Relaxed structures: I4/mmm Rb2HgO2(001) on P63/mmc MoSe2(0001)

3 cells of Rb2HgO2(001) on 5 of MoSe2(0001), with [1-10] along [1-100]; the film is strained by −0.8% and −4.6% in the plane and +1.8% along its normal. The learned potential PET-MAD placed the film on the substrate, for up to three pairs of terminations. DFT then relaxed up to 6 Å on each side of the interface, with the rest of the substrate held and the rest of the film rigid, and the same atoms of each slab alone.

The interface (9 Hg, 20 Mo, 18 O, 18 Rb and 40 Se atoms), relaxed in r2SCAN+rVV10:
105
Lattice="0 5.733 0 -8.2749 -2.8665 0 0 0 60.48" pbc="T T F"
Se -6.615 -1.911 7.295
Se -8.27 0.955 7.295
Se -4.96 0.955 7.295
Se -1.65 0.955 7.295
Se -3.305 3.822 7.295
Mo -8.272 -0.956 8.95
Mo -4.962 -0.956 8.95
Mo -6.617 1.91 8.95
Mo -3.307 1.91 8.95
Mo -1.652 4.777 8.95
Se -6.617 -1.912 10.599
Se -8.273 0.954 10.599
Se -4.963 0.954 10.599
Se -1.653 0.954 10.599
Se -3.308 3.821 10.599
Se -4.965 -0.956 13.884
Se -6.62 1.911 13.884
Se -3.31 1.911 13.884
Se 0 1.911 13.884
Se -1.655 4.777 13.884
Mo -6.62 -1.911 15.543
Mo -4.965 0.956 15.543
Mo -1.655 0.956 15.543
Mo -3.31 3.822 15.543
Mo 0 3.822 15.543
Se -4.965 -0.956 17.202
Se -6.62 1.911 17.202
Se -3.31 1.911 17.202
Se 0 1.911 17.202
Se -1.655 4.777 17.202
Se -6.62 -1.911 20.447
Se -4.965 0.956 20.447
Se -1.655 0.956 20.447
Se -3.31 3.822 20.447
Se 0 3.822 20.447
Mo -4.965 -0.956 22.106
Mo -6.62 1.911 22.106
Mo -3.31 1.911 22.106
Mo 0 1.911 22.106
Mo -1.655 4.777 22.106
Se -6.62 -1.911 23.765
Se -4.965 0.956 23.765
Se -1.655 0.956 23.765
Se -3.31 3.822 23.765
Se 0 3.822 23.765
Se -8.27 -0.944 27.016
Se -4.963 -0.942 27.012
Se -6.618 1.923 27.015
Se -3.306 1.924 27.011
Se -1.649 4.79 27.013
Mo -6.615 -1.899 28.674
Mo -8.273 0.967 28.674
Mo -4.961 0.969 28.671
Mo -1.651 0.969 28.671
Mo -3.306 3.838 28.668
Se -8.271 -0.95 30.328
Se -4.956 -0.94 30.326
Se -6.616 1.917 30.328
Se -3.307 1.933 30.321
Se -1.656 4.793 30.327
Rb -3.26 0.527 33.616
Rb -6.024 3.425 33.597
Rb -0.502 3.427 33.602
O -6.021 0.555 34.195
O -0.501 0.556 34.2
O -3.263 3.402 34.198
Hg -6.023 0.549 36.154
Hg -0.504 0.551 36.159
Hg -3.264 3.405 36.157
O -6.024 0.544 38.124
O -0.507 0.546 38.129
O -3.266 3.41 38.127
Rb -3.265 0.545 38.588
Rb -6.023 3.411 38.588
Rb -0.506 3.411 38.588
Rb -6.024 0.544 40.93
Rb -0.508 0.544 40.93
Rb -3.266 3.41 40.93
O -3.266 0.541 41.406
O -6.024 3.407 41.406
O -0.507 3.407 41.406
Hg -3.266 0.541 43.39
Hg -6.025 3.408 43.39
Hg -0.508 3.408 43.39
O -3.265 0.542 45.375
O -6.024 3.408 45.375
O -0.507 3.408 45.375
Rb -6.023 0.545 45.848
Rb -0.506 0.544 45.848
Rb -3.265 3.411 45.848
Rb -3.266 0.544 48.19
Rb -6.024 3.41 48.19
Rb -0.508 3.41 48.19
O -6.024 0.541 48.665
O -0.507 0.541 48.665
O -3.266 3.407 48.665
Hg -6.022 0.544 50.633
Hg -0.506 0.544 50.633
Hg -3.264 3.411 50.633
O -6.017 0.547 52.603
O -0.5 0.547 52.603
O -3.259 3.414 52.603
Rb -3.26 0.549 53.17
Rb -6.018 3.415 53.17
Rb -0.502 3.415 53.17

The strained slab of I4/mmm Rb2HgO2(001) alone (9 Hg, 18 O and 18 Rb atoms), relaxed in r2SCAN+rVV10:
45
Lattice="0 5.733 0 -8.2749 -2.8665 0 0 0 33.6" pbc="T T F"
Rb -3.256 0.553 7.074
Rb -6.015 3.419 7.074
Rb -0.498 3.42 7.074
O -6.014 0.554 7.583
O -0.498 0.554 7.584
O -3.256 3.42 7.584
Hg -6.019 0.548 9.551
Hg -0.502 0.548 9.552
Hg -3.26 3.414 9.552
O -6.023 0.541 11.518
O -0.506 0.541 11.519
O -3.265 3.408 11.519
Rb -3.264 0.544 12.005
Rb -6.022 3.41 12.005
Rb -0.506 3.41 12.005
Rb -6.023 0.543 14.347
Rb -0.507 0.543 14.347
Rb -3.265 3.409 14.347
O -3.265 0.54 14.822
O -6.023 3.407 14.822
O -0.507 3.406 14.822
Hg -3.265 0.541 16.807
Hg -6.024 3.407 16.807
Hg -0.507 3.407 16.807
O -3.264 0.541 18.792
O -6.023 3.408 18.792
O -0.506 3.408 18.792
Rb -6.022 0.544 19.265
Rb -0.506 0.544 19.265
Rb -3.264 3.41 19.265
Rb -3.265 0.543 21.607
Rb -6.023 3.409 21.607
Rb -0.507 3.409 21.607
O -6.023 0.54 22.082
O -0.507 0.54 22.082
O -3.265 3.407 22.082
Hg -6.022 0.544 24.05
Hg -0.505 0.544 24.05
Hg -3.263 3.41 24.05
O -6.016 0.546 26.02
O -0.5 0.546 26.02
O -3.258 3.413 26.02
Rb -3.259 0.548 26.587
Rb -6.017 3.414 26.587
Rb -0.501 3.414 26.587
